Relaxed structures from a DFT study of SiH2(NHtBu)2 adsorbed on hydroxylated monoclinic HfO2(-111), with 2.3 terminal OH and 2.3 bridging OH per nm²

They can include metastable forms and reference structures, such as a clean host or a free molecule. Learned potentials proposed many of the starting structures, and made any amorphous part.

A slab (C8H34Hf36N2O78Si), relaxed in r2SCAN+rVV10 with the first 45 atoms held:
159
Lattice="11.8704 0 0 -4.9449 11.0328 0 0 0 35" pbc="T T F"
H 5.751 0.775 5.004
H 0.148 4.439 5
H 6.411 8.122 5.001
O 6.536 0.742 5.556
O 0.933 4.409 5.553
O 7.196 8.091 5.554
H 7.313 2.317 5.789
H 1.708 5.995 5.787
H -3.897 9.674 5.787
O 7.827 3.063 6.194
O 2.221 6.74 6.193
O -3.384 10.418 6.194
O 10.59 0.437 6.717
O 4.985 4.115 6.717
O -0.62 7.793 6.717
O 4.18 0.523 6.891
O -1.425 4.201 6.891
O 4.84 7.878 6.891
O 1.743 1.992 7.309
Hf 9.5 2.307 7.263
O 8.008 5.67 7.308
Hf 3.895 5.984 7.263
O 2.403 9.348 7.307
Hf -1.71 9.662 7.263
Hf 6.26 0.164 7.485
O 8.253 0.694 7.528
Hf 3.756 2.563 7.468
Hf 0.655 3.841 7.484
O 2.648 4.372 7.528
Hf -1.849 6.241 7.467
Hf 6.92 7.519 7.484
O -2.957 8.05 7.527
Hf 4.416 9.918 7.467
Hf 0.508 0.409 7.787
Hf 6.774 4.087 7.787
Hf 1.168 7.764 7.787
O 5.817 2.115 8.188
O 0.213 5.793 8.187
O 6.478 9.47 8.187
O -0.555 2.245 8.378
O 5.71 5.923 8.378
O 0.104 9.6 8.378
O 8.502 3.201 8.729
O 2.897 6.879 8.728
O -2.708 10.556 8.728
O 3.692 2.746 9.431
O -1.909 6.457 9.444
O 4.36 10.111 9.429
O 6.599 0.141 9.785
O 1.005 3.82 9.79
O 7.289 7.503 9.807
O 0.208 0.289 9.938
O 6.48 3.987 9.939
O 0.865 7.66 9.946
Hf 5.49 1.97 10.288
Hf -0.131 5.668 10.319
Hf 6.162 9.326 10.296
Hf -0.272 2.271 10.529
Hf 6.001 5.965 10.533
O 9.62 1.679 10.649
O -1.385 4.084 10.602
O 4.883 7.772 10.613
Hf 0.387 9.631 10.603
O 4.228 0.41 10.666
Hf 8.513 3.491 10.747
O 4.015 5.367 10.652
Hf 2.899 7.177 10.741
O -1.582 9.024 10.671
Hf -2.688 10.823 10.755
Hf 8.359 0.12 10.961
Hf 2.756 3.811 10.959
Hf -2.81 7.457 11.041
O 1.781 1.764 11.352
O 8.049 5.479 11.382
O 2.426 9.16 11.351
O 7.223 1.942 11.489
O 1.626 5.638 11.503
O -3.962 9.301 11.527
O 4.567 3.037 11.821
O 5.209 10.376 11.822
O -1.055 6.641 11.897
O -0.288 2.534 12.555
O 5.976 6.208 12.56
O 0.32 9.814 12.65
O 8.798 3.451 12.882
O 3.192 7.188 12.903
O 2.419 3.685 13.031
O -2.385 10.809 13.007
O 3.098 11.027 13.061
O -3.095 7.386 13.19
Hf 1.463 1.671 13.459
Hf 7.714 5.339 13.487
Hf 2.098 9.021 13.485
O 6.246 8.741 13.634
O 5.603 1.442 13.76
Hf 7.601 1.924 13.785
Hf 4.498 3.266 13.768
O 0.001 5.034 13.819
Hf 1.995 5.594 13.795
Hf -3.687 9.299 13.827
Hf 5.13 10.559 13.781
O 0.212 0.1 13.969
Hf -1.273 3.409 14.044
O 6.52 3.783 14
Hf -1.085 6.778 13.98
Hf 4.991 7.157 14.009
O 0.917 7.417 14.066
Hf -0.594 10.968 14.185
O 9.666 1.548 14.429
O 4.068 5.263 14.393
O 3.246 1.757 14.46
O 9.481 5.204 14.473
O 3.943 9.005 14.545
O -1.496 8.968 14.768
O 1.262 10.121 15.013
O 0.455 2.659 15.056
O 6.674 6.399 15.082
H 0.995 3.398 15.449
H 1.782 10.85 15.439
H 7.138 7.176 15.489
O 7.345 1.387 15.75
O 1.791 4.891 15.71
O 7.753 8.766 15.737
H -2.456 6.931 16.145
H 8.169 1.355 16.245
H 2.612 4.839 16.207
N -1.449 7.01 16.317
H 1.664 0.957 16.409
H -0.502 4.441 16.43
N -0.817 10.828 16.442
H 3.592 2.626 16.53
H -3.577 8.934 16.521
Si -1.131 8.869 16.452
H 9.59 4.387 16.728
H 0.174 10.842 16.671
H 0.248 8.669 16.927
C -1.304 4.65 17.14
H 5.164 2.091 17.174
C 2.008 0.717 17.414
C 4.085 2.108 17.352
H 0.907 6.339 17.441
H -2.227 9.07 17.449
C 3.529 0.682 17.497
C -1.248 6.132 17.526
H -3.388 10.807 17.725
H -1.125 4.029 18.02
H 1.625 1.498 18.076
H 8.521 6.217 18.086
C 0.108 6.396 18.179
H 3.896 2.676 18.267
C -2.369 6.395 18.538
H 0.144 7.37 18.667
C 3.967 0.16 18.874
H 0.286 5.633 18.941
H -2.342 7.419 18.91
H 5.057 0.19 18.965
H -1.309 10.167 19.039
H -2.267 5.722 19.393
H 3.546 0.783 19.665

A slab (C8H34Hf36N2O78Si), relaxed in r2SCAN+rVV10 with the first 45 atoms held:
159
Lattice="11.8704 0 0 -4.9449 11.0328 0 0 0 35" pbc="T T F"
H 5.751 0.775 5.004
H 0.148 4.439 5
H 6.411 8.122 5.001
O 6.536 0.742 5.556
O 0.933 4.409 5.553
O 7.196 8.091 5.554
H 7.313 2.317 5.789
H 1.708 5.995 5.787
H -3.897 9.674 5.787
O 7.827 3.063 6.194
O 2.221 6.74 6.193
O -3.384 10.418 6.194
O 10.59 0.437 6.717
O 4.985 4.115 6.717
O -0.62 7.793 6.717
O 4.18 0.523 6.891
O -1.425 4.201 6.891
O 4.84 7.878 6.891
O 1.743 1.992 7.309
Hf 9.5 2.307 7.263
O 8.008 5.67 7.308
Hf 3.895 5.984 7.263
O 2.403 9.348 7.307
Hf -1.71 9.662 7.263
Hf 6.26 0.164 7.485
O 8.253 0.694 7.528
Hf 3.756 2.563 7.468
Hf 0.655 3.841 7.484
O 2.648 4.372 7.528
Hf -1.849 6.241 7.467
Hf 6.92 7.519 7.484
O -2.957 8.05 7.527
Hf 4.416 9.918 7.467
Hf 0.508 0.409 7.787
Hf 6.774 4.087 7.787
Hf 1.168 7.764 7.787
O 5.817 2.115 8.188
O 0.213 5.793 8.187
O 6.478 9.47 8.187
O -0.555 2.245 8.378
O 5.71 5.923 8.378
O 0.104 9.6 8.378
O 8.502 3.201 8.729
O 2.897 6.879 8.728
O -2.708 10.556 8.728
O 3.701 2.76 9.43
O -1.906 6.441 9.431
O 4.361 10.128 9.447
O 6.623 0.145 9.795
O 1.006 3.828 9.783
O 7.266 7.513 9.798
O 0.202 0.293 9.941
O 6.47 3.974 9.946
O 0.868 7.657 9.936
Hf 5.503 1.97 10.293
Hf -0.117 5.655 10.291
Hf 6.136 9.345 10.323
Hf -0.27 2.273 10.539
Hf 0.393 9.635 10.537
O 4.224 0.413 10.609
O -1.381 4.091 10.62
Hf 5.994 5.961 10.578
O 4.882 7.768 10.617
O 9.628 1.675 10.675
Hf 8.508 3.489 10.748
O 4.019 5.359 10.678
O -1.592 9.038 10.665
Hf -2.699 10.848 10.744
Hf 2.915 7.177 10.752
Hf 8.383 0.109 11.023
Hf 2.759 3.792 10.966
Hf -2.854 7.475 10.974
O 1.769 1.791 11.337
O 8.041 5.473 11.339
O 2.427 9.151 11.359
O 7.242 1.941 11.514
O 1.635 5.635 11.496
O -3.98 9.307 11.528
O 4.548 2.998 11.83
O -1.053 6.696 11.832
O 5.21 10.339 11.917
O -0.289 2.518 12.565
O 5.983 6.214 12.609
O 0.364 9.882 12.567
O 8.796 3.519 12.91
O 3.206 7.21 12.934
O -2.408 10.883 12.906
O 2.406 3.642 13.054
O -3.177 7.338 13.069
O 3.088 11.014 13.126
Hf 1.47 1.686 13.48
Hf 7.728 5.355 13.481
Hf 2.111 9.035 13.489
O 5.592 1.381 13.721
O -0.012 5.082 13.696
Hf 1.988 5.608 13.74
Hf 7.585 1.927 13.814
Hf 4.49 3.199 13.785
Hf -1.114 6.89 13.793
Hf -3.625 9.279 13.775
O 6.248 8.74 13.861
Hf 5.154 10.574 13.949
O 0.256 0.097 14.001
Hf -1.266 3.488 14.005
O 6.503 3.764 14.009
O 0.896 7.451 13.998
Hf -0.609 10.827 14.024
Hf 4.986 7.132 14.171
O 4.038 5.199 14.32
O 9.66 1.603 14.445
O -1.566 8.93 14.403
O 3.254 1.664 14.568
O -2.332 5.343 14.555
O 3.873 8.999 14.578
O 0.438 2.783 15.048
O 6.783 6.362 15.075
O 1.049 10.064 15.09
H 0.94 3.544 15.44
H 7.302 7.115 15.459
H 1.56 10.823 15.483
O 7.254 1.334 15.737
O 1.701 5.093 15.713
O -3.851 8.649 15.747
H 0.129 1.105 16.242
H 2.51 4.887 16.188
H -3.01 8.605 16.212
H 8.02 1.276 16.314
H 5.754 4.822 16.343
H 3.337 6.941 16.332
H 6.341 9.388 16.344
N 4.3 7.212 16.563
N 5.531 9.962 16.62
H 4.098 4.329 16.749
H 2.829 9.504 16.739
H -3.791 10.895 16.976
H 9.735 1.509 17.082
C 4.999 4.819 17.124
Si 4.15 8.949 17.061
C 0.351 0.579 17.16
H 6.798 6.86 17.561
C 4.726 6.227 17.663
C 6.042 10.907 17.696
H 0.704 1.31 17.891
C 9.9 0.906 17.979
H 5.359 4.209 17.956
H 2.675 5.786 18.239
H 8.96 0.438 18.286
C 6.014 6.729 18.306
H 4.125 8.915 18.543
C 3.607 6.123 18.703
H 10.214 1.575 18.782
H 5.861 7.667 18.833
H 7.202 9.428 18.777
H 6.359 5.994 19.035
C 6.465 10.204 18.992
H 3.418 7.076 19.196
H 3.882 5.394 19.467
H 5.635 9.764 19.54
H 6.941 10.939 19.645

A slab (C8H34Hf36N2O78Si), relaxed in r2SCAN+rVV10 with the first 45 atoms held:
159
Lattice="11.8704 0 0 -4.9449 11.0328 0 0 0 35" pbc="T T F"
H 5.751 0.775 5.004
H 0.148 4.439 5
H 6.411 8.122 5.001
O 6.536 0.742 5.556
O 0.933 4.409 5.553
O 7.196 8.091 5.554
H 7.313 2.317 5.789
H 1.708 5.995 5.787
H -3.897 9.674 5.787
O 7.827 3.063 6.194
O 2.221 6.74 6.193
O -3.384 10.418 6.194
O 10.59 0.437 6.717
O 4.985 4.115 6.717
O -0.62 7.793 6.717
O 4.18 0.523 6.891
O -1.425 4.201 6.891
O 4.84 7.878 6.891
O 1.743 1.992 7.309
Hf 9.5 2.307 7.263
O 8.008 5.67 7.308
Hf 3.895 5.984 7.263
O 2.403 9.348 7.307
Hf -1.71 9.662 7.263
Hf 6.26 0.164 7.485
O 8.253 0.694 7.528
Hf 3.756 2.563 7.468
Hf 0.655 3.841 7.484
O 2.648 4.372 7.528
Hf -1.849 6.241 7.467
Hf 6.92 7.519 7.484
O -2.957 8.05 7.527
Hf 4.416 9.918 7.467
Hf 0.508 0.409 7.787
Hf 6.774 4.087 7.787
Hf 1.168 7.764 7.787
O 5.817 2.115 8.188
O 0.213 5.793 8.187
O 6.478 9.47 8.187
O -0.555 2.245 8.378
O 5.71 5.923 8.378
O 0.104 9.6 8.378
O 8.502 3.201 8.729
O 2.897 6.879 8.728
O -2.708 10.556 8.728
O 3.7 2.764 9.433
O -1.907 6.446 9.433
O 4.363 10.127 9.443
O 6.619 0.149 9.794
O 1.008 3.825 9.782
O 7.269 7.511 9.795
O 0.204 0.296 9.942
O 6.471 3.977 9.942
O 0.863 7.654 9.936
Hf 5.496 1.975 10.295
Hf -0.115 5.655 10.293
Hf 6.14 9.34 10.318
Hf -0.267 2.276 10.544
Hf 0.389 9.635 10.534
O 4.22 0.415 10.609
O -1.38 4.091 10.614
Hf 5.997 5.958 10.56
O 4.881 7.767 10.619
O 9.629 1.679 10.68
Hf 8.512 3.496 10.749
O 4.021 5.355 10.675
O -1.592 9.038 10.67
Hf -2.702 10.849 10.749
Hf 2.909 7.164 10.75
Hf 8.378 0.115 11.008
Hf 2.756 3.793 10.979
Hf -2.853 7.474 10.984
O 8.04 5.476 11.344
O 2.426 9.145 11.348
O 1.769 1.793 11.351
O 7.24 1.952 11.509
O 1.628 5.624 11.499
O -3.982 9.306 11.524
O 4.549 3.002 11.842
O -1.055 6.686 11.845
O 5.209 10.343 11.903
O -0.279 2.537 12.572
O 5.989 6.218 12.592
O 0.362 9.893 12.562
O 8.808 3.527 12.911
O 3.2 7.181 12.915
O -2.412 10.879 12.916
O 2.424 3.656 13.075
O -3.176 7.341 13.085
O 3.076 11.02 13.095
Hf 1.464 1.683 13.504
Hf 7.737 5.355 13.497
Hf 2.11 9.027 13.466
O 5.591 1.391 13.739
O -0.004 5.079 13.738
Hf 7.589 1.933 13.79
Hf 4.492 3.208 13.804
Hf 1.99 5.601 13.791
Hf -1.111 6.889 13.808
O 6.25 8.747 13.848
Hf -3.624 9.284 13.798
Hf 5.136 10.566 13.914
O 0.247 0.097 14.019
Hf -1.258 3.478 14.028
O 6.508 3.764 13.993
O 0.9 7.452 14.004
Hf -0.61 10.829 14.024
Hf 4.991 7.137 14.092
O 9.655 1.592 14.414
O 4.06 5.224 14.4
O -1.547 8.932 14.413
O 3.86 9.005 14.519
O 3.256 1.661 14.572
O -2.332 5.34 14.566
O 0.434 2.742 15.075
O 6.746 6.343 15.079
O 1.084 10.095 15.084
H 1.592 10.893 15.426
H 0.955 3.489 15.479
H 7.247 7.069 15.516
O 7.301 1.295 15.717
O 1.725 4.998 15.726
O -3.853 8.721 15.765
H 8.11 1.198 16.228
H 2.539 4.951 16.235
H 4.768 7.35 16.217
H -3.022 8.672 16.247
H 2.295 9.203 16.43
H 6.296 9.409 16.409
H 0.357 0.672 16.681
H 10.65 1.436 16.689
H 0.113 8.325 16.676
N 5.419 9.795 16.787
H 0.842 6.762 17.085
Si 4.361 8.451 17.187
N 2.698 8.735 17.233
C 11.377 0.921 17.316
C 0.492 7.71 17.497
H 0.768 10.419 17.948
C 5.827 10.7 17.922
H 8.751 0.451 18.146
H -0.15 1.606 18.096
H -0.327 7.514 18.194
C 1.63 8.447 18.215
H -4.116 9.761 18.217
H 4.749 7.811 18.465
C 9.554 0.038 18.761
C 1.092 9.773 18.767
C 6.873 10.016 18.808
H 2.535 6.633 18.993
H 6.483 9.102 19.258
H 4.206 10.207 19.296
H 1.859 10.303 19.333
C 2.144 7.585 19.36
H 0.238 9.597 19.425
H 9.837 0.784 19.506
H -4.689 10.687 19.612
H 2.933 8.086 19.924
H 1.323 7.374 20.046

A slab (C8H34Hf36N2O78Si), relaxed in r2SCAN+rVV10 with the first 45 atoms held:
159
Lattice="11.8704 0 0 -4.9449 11.0328 0 0 0 35" pbc="T T F"
H 5.751 0.775 5.004
H 0.148 4.439 5
H 6.411 8.122 5.001
O 6.536 0.742 5.556
O 0.933 4.409 5.553
O 7.196 8.091 5.554
H 7.313 2.317 5.789
H 1.708 5.995 5.787
H -3.897 9.674 5.787
O 7.827 3.063 6.194
O 2.221 6.74 6.193
O -3.384 10.418 6.194
O 10.59 0.437 6.717
O 4.985 4.115 6.717
O -0.62 7.793 6.717
O 4.18 0.523 6.891
O -1.425 4.201 6.891
O 4.84 7.878 6.891
O 1.743 1.992 7.309
Hf 9.5 2.307 7.263
O 8.008 5.67 7.308
Hf 3.895 5.984 7.263
O 2.403 9.348 7.307
Hf -1.71 9.662 7.263
Hf 6.26 0.164 7.485
O 8.253 0.694 7.528
Hf 3.756 2.563 7.468
Hf 0.655 3.841 7.484
O 2.648 4.372 7.528
Hf -1.849 6.241 7.467
Hf 6.92 7.519 7.484
O -2.957 8.05 7.527
Hf 4.416 9.918 7.467
Hf 0.508 0.409 7.787
Hf 6.774 4.087 7.787
Hf 1.168 7.764 7.787
O 5.817 2.115 8.188
O 0.213 5.793 8.187
O 6.478 9.47 8.187
O -0.555 2.245 8.378
O 5.71 5.923 8.378
O 0.104 9.6 8.378
O 8.502 3.201 8.729
O 2.897 6.879 8.728
O -2.708 10.556 8.728
O 3.701 2.761 9.431
O -1.902 6.443 9.429
O 4.354 10.123 9.447
O 6.62 0.144 9.795
O 1.009 3.835 9.786
O 7.265 7.511 9.794
O 0.204 0.295 9.941
O 6.468 3.969 9.944
O 0.866 7.656 9.934
Hf 5.502 1.969 10.295
Hf -0.113 5.658 10.294
Hf 6.13 9.348 10.329
Hf -0.268 2.276 10.537
Hf 0.389 9.636 10.531
O 4.221 0.413 10.617
O -1.38 4.092 10.614
Hf 6.001 5.956 10.564
O 4.884 7.766 10.627
O 9.631 1.674 10.674
Hf 8.512 3.484 10.747
O 4.021 5.364 10.679
O -1.596 9.038 10.661
Hf -2.702 10.848 10.745
Hf 2.916 7.179 10.753
Hf 8.389 0.102 11.031
Hf 2.762 3.798 10.97
Hf -2.856 7.471 10.968
O 1.773 1.796 11.338
O 8.048 5.468 11.325
O 2.409 9.151 11.361
O 7.246 1.931 11.513
O 1.642 5.646 11.508
O -3.983 9.303 11.523
O 4.546 3.006 11.831
O -1.056 6.696 11.833
O 5.208 10.347 11.913
O -0.282 2.532 12.56
O 5.996 6.186 12.597
O 0.343 9.864 12.573
O 8.8 3.517 12.908
O -2.425 10.881 12.909
O 3.214 7.25 12.957
O 2.418 3.655 13.06
O -3.193 7.327 13.061
O 3.088 10.982 13.145
Hf 1.468 1.696 13.479
Hf 7.738 5.336 13.479
Hf 2.054 9.041 13.485
O 5.574 1.371 13.691
O -0.006 5.079 13.691
Hf 7.571 1.923 13.805
Hf 4.489 3.2 13.79
Hf 1.988 5.612 13.773
Hf -1.126 6.89 13.793
O 6.191 8.746 13.826
Hf -3.646 9.264 13.764
O 0.248 0.102 13.977
Hf -1.257 3.496 14.007
O 6.494 3.751 13.97
O 0.882 7.445 14.007
Hf 5.174 10.631 13.979
Hf -0.635 10.836 14.029
Hf 5.014 7.102 14.133
O 9.657 1.605 14.409
O 4.04 5.212 14.386
O -1.582 8.925 14.385
O 3.249 1.663 14.569
O -2.326 5.34 14.553
O 3.759 9.001 14.746
O 0.414 2.742 15.057
O 6.769 6.292 15.071
O 1.013 10.065 15.093
H 0.935 3.501 15.453
H 7.255 7.029 15.513
H 1.539 10.791 15.514
O 7.225 1.4 15.719
O 1.673 4.968 15.685
O 8.005 8.611 15.709
H 4.977 7.669 16.086
H 2.458 4.901 16.235
H -3.033 8.58 16.19
H 6.379 9.468 16.224
H 7.964 1.306 16.326
H 0.487 1.023 16.406
N 5.552 10.057 16.376
Si 4.09 8.989 16.478
H 9.916 1.674 16.781
H 4.186 5.564 16.839
H 3.121 10.104 16.763
H -3.805 10.626 17.236
C 0.435 0.424 17.31
C 5.944 10.937 17.544
C 9.941 1.087 17.701
H 5.546 6.226 17.716
C 4.538 5.829 17.837
H 1.725 5.994 17.844
N 3.405 8.053 17.759
H 8.934 0.756 17.961
H 0.736 1.053 18.151
H 2.665 8.592 18.194
H 4.604 4.918 18.436
H 10.295 1.732 18.508
C 3.617 6.819 18.541
H 6.583 9.234 18.722
C 2.242 6.187 18.784
C 5.944 10.114 18.833
H 4.94 9.778 19.091
H 2.336 5.251 19.34
H 1.618 6.862 19.376
H 6.33 10.714 19.661
H 5.245 7.555 19.788
C 4.234 7.162 19.904
H 3.632 7.912 20.422
H 4.283 6.272 20.535

A slab (C8H34Hf36N2O78Si), relaxed in r2SCAN+rVV10 with the first 45 atoms held:
159
Lattice="11.8704 0 0 -4.9449 11.0328 0 0 0 35" pbc="T T F"
H 5.751 0.775 5.004
H 0.148 4.439 5
H 6.411 8.122 5.001
O 6.536 0.742 5.556
O 0.933 4.409 5.553
O 7.196 8.091 5.554
H 7.313 2.317 5.789
H 1.708 5.995 5.787
H -3.897 9.674 5.787
O 7.827 3.063 6.194
O 2.221 6.74 6.193
O -3.384 10.418 6.194
O 10.59 0.437 6.717
O 4.985 4.115 6.717
O -0.62 7.793 6.717
O 4.18 0.523 6.891
O -1.425 4.201 6.891
O 4.84 7.878 6.891
O 1.743 1.992 7.309
Hf 9.5 2.307 7.263
O 8.008 5.67 7.308
Hf 3.895 5.984 7.263
O 2.403 9.348 7.307
Hf -1.71 9.662 7.263
Hf 6.26 0.164 7.485
O 8.253 0.694 7.528
Hf 3.756 2.563 7.468
Hf 0.655 3.841 7.484
O 2.648 4.372 7.528
Hf -1.849 6.241 7.467
Hf 6.92 7.519 7.484
O -2.957 8.05 7.527
Hf 4.416 9.918 7.467
Hf 0.508 0.409 7.787
Hf 6.774 4.087 7.787
Hf 1.168 7.764 7.787
O 5.817 2.115 8.188
O 0.213 5.793 8.187
O 6.478 9.47 8.187
O -0.555 2.245 8.378
O 5.71 5.923 8.378
O 0.104 9.6 8.378
O 8.502 3.201 8.729
O 2.897 6.879 8.728
O -2.708 10.556 8.728
O 3.7 2.768 9.434
O -1.904 6.448 9.435
O 4.36 10.128 9.436
O 6.617 0.144 9.786
O 1.008 3.829 9.789
O 7.276 7.504 9.789
O 0.205 0.303 9.943
O 6.47 3.975 9.939
O 0.868 7.655 9.94
Hf 5.496 1.975 10.294
Hf -0.117 5.654 10.297
Hf 6.15 9.336 10.297
Hf 5.998 5.955 10.535
Hf 0.393 9.634 10.544
O 4.225 0.413 10.609
Hf -0.271 2.286 10.573
O -1.384 4.092 10.608
O 4.882 7.769 10.606
O 9.631 1.677 10.688
O 4.018 5.357 10.672
Hf 2.906 7.171 10.748
O -1.583 9.036 10.678
Hf -2.7 10.851 10.745
Hf 8.516 3.486 10.759
Hf 8.363 0.118 10.995
Hf 2.756 3.796 10.982
Hf -2.845 7.475 10.988
O 1.769 1.798 11.347
O 8.039 5.466 11.351
O 2.434 9.15 11.358
O 7.237 1.944 11.501
O 1.625 5.624 11.512
O -3.973 9.309 11.502
O 4.551 2.998 11.846
O -1.048 6.678 11.858
O 5.208 10.351 11.855
O -0.27 2.587 12.607
O 5.983 6.221 12.561
O 0.387 9.905 12.574
O 8.819 3.502 12.935
O 3.197 7.182 12.903
O -2.398 10.883 12.909
O 2.435 3.664 13.085
O -3.18 7.35 13.081
O 3.093 11.018 13.104
Hf 1.473 1.677 13.485
Hf 7.728 5.348 13.482
Hf 2.13 9.03 13.499
O 5.615 1.394 13.762
Hf 7.613 1.929 13.83
Hf 4.505 3.205 13.806
O 0.004 5.086 13.823
Hf 1.999 5.606 13.791
Hf -1.113 6.901 13.825
O 6.263 8.745 13.761
Hf -3.613 9.29 13.793
Hf 5.154 10.553 13.825
O 0.246 0.095 13.985
O 6.508 3.776 13.99
Hf 5.007 7.139 14.026
O 0.911 7.456 13.999
Hf -0.594 10.833 14.034
Hf -1.256 3.503 14.139
O 9.708 1.56 14.405
O 4.066 5.246 14.41
O -1.541 8.942 14.397
O -2.369 5.338 14.493
O 3.911 8.975 14.534
O 3.272 1.659 14.561
O 0.498 2.671 15.093
O 6.69 6.388 15.095
O 1.089 10.071 15.107
H 1.057 3.388 15.47
H 7.199 7.14 15.487
H 1.602 10.805 15.522
O -3.894 8.737 15.74
O 7.361 1.428 15.771
O 1.764 5.047 15.762
H -2.074 6.772 16.138
H 2.592 4.995 16.248
H 10.521 1.393 16.323
H 8.132 1.506 16.349
H -3.092 8.708 16.268
H 5.874 10.092 16.286
H -0.268 6.803 16.363
H 4.111 10.486 16.495
H 0.094 4.625 16.636
C -1.251 6.763 16.853
N -0.818 4.324 17.001
C 5.042 10.212 16.996
H 8.471 5.063 17.184
N 10.426 1.528 17.325
H 4.89 9.228 17.444
H -1.329 7.67 17.455
C -1.362 5.515 17.739
H 0.949 2.652 17.936
Si -0.528 2.849 17.927
H -4.329 10.848 17.898
C 10.361 0.227 18.034
C 9.049 5.255 18.09
H 8.618 6.119 18.6
H 8.307 0.51 18.658
H 0.509 6.003 18.726
C 6.761 10.874 18.661
H 8.952 4.391 18.752
C -0.533 5.813 18.999
C 9.277 0.294 19.11
H 6.699 9.886 19.123
H -0.953 2.992 19.341
H 0.13 0.553 19.437
H -0.918 6.704 19.501
H 4.264 10.38 19.649
H -0.561 4.992 19.713
H 9.499 1.082 19.832

The free adsorbate (C8H22N2Si), relaxed in r2SCAN+rVV10:
33
C8H22N2Si
Si 0.319 0.016 0.58
H 1.629 -0.2 1.253
H -0.665 0.275 1.673
C 0.301 -3.547 -1.402
C 0.034 -2.772 -0.111
C 1.145 -3.061 0.894
C -1.315 -3.204 0.477
N 0.018 -1.338 -0.433
H 0.298 -4.623 -1.219
H -0.471 -3.33 -2.145
H 1.267 -3.263 -1.822
H 0.964 -2.558 1.846
H 1.197 -4.134 1.088
H 2.111 -2.729 0.511
H -1.324 -4.272 0.706
H -2.122 -3.002 -0.231
H -1.525 -2.653 1.396
H -0.664 -1.135 -1.153
C 0.198 3.622 -1.363
C -0.059 2.764 -0.127
C -1.531 2.884 0.272
C 0.831 3.245 1.025
N 0.238 1.364 -0.484
H 1.248 3.562 -1.663
H -0.421 3.286 -2.196
H -0.034 4.669 -1.161
H -2.171 2.56 -0.55
H -1.752 2.264 1.142
H -1.777 3.918 0.521
H 1.885 3.156 0.756
H 0.657 2.644 1.921
H 0.624 4.288 1.276
H 0.868 1.306 -1.273
